Relaxed structures: Pm-3m TbZn(110) on Fm-3m Cu(110)

1 cell of TbZn(110) on 2 of Cu(110), with [001] along [001]; the film is strained by +0.7% and +0.7% in the plane and −0.4% along its normal. The learned potential PET-MAD placed the film on the substrate, for up to three pairs of terminations. DFT then relaxed up to 6 Å on each side of the interface, with the rest of the substrate held and the rest of the film rigid, and the same atoms of each slab alone.

The interface (20 Cu, 5 Tb and 5 Zn atoms), relaxed in r2SCAN+rVV10:
30
Lattice="0 3.5694 0 -5.0479 0 0 0 0 38.4" pbc="T T F"
Cu -3.782 1.783 7.649
Cu -1.258 1.783 7.649
Cu -5.044 3.568 8.784
Cu -2.52 3.568 8.784
Cu -3.781 1.785 10.082
Cu -1.257 1.785 10.082
Cu -5.046 0 11.317
Cu -2.523 0 11.317
Cu -3.786 1.785 12.555
Cu -1.262 1.785 12.555
Cu -2.527 0 13.813
Cu -0.005 0 13.813
Cu -3.793 1.784 15.07
Cu -1.27 1.784 15.06
Cu -2.534 3.569 16.312
Cu -0.012 3.569 16.312
Cu -3.8 1.784 17.591
Cu -1.276 1.784 17.593
Cu -2.549 3.568 18.788
Cu -0.005 3.568 18.788
Tb -1.276 1.783 20.716
Zn -3.801 3.566 20.94
Zn -1.269 3.564 23.284
Tb -3.795 1.778 23.389
Tb -1.275 1.779 25.817
Zn -3.799 3.564 25.817
Tb -3.798 1.78 28.301
Zn -1.27 3.565 28.353
Zn -3.8 3.562 30.736
Tb -1.272 1.776 30.791

The strained slab of Pm-3m TbZn(110) alone (5 Tb and 5 Zn atoms), relaxed in r2SCAN+rVV10:
10
Lattice="0 3.5694 0 -5.0479 0 0 0 0 23.04" pbc="T T F"
Tb -1.275 1.782 6.627
Zn -3.8 3.566 6.631
Zn -1.274 3.566 9.005
Tb -3.799 1.781 9.056
Tb -1.278 1.782 11.523
Zn -3.802 3.567 11.523
Tb -3.801 1.783 14.007
Zn -1.273 3.567 14.059
Zn -3.803 3.565 16.442
Tb -1.276 1.778 16.497
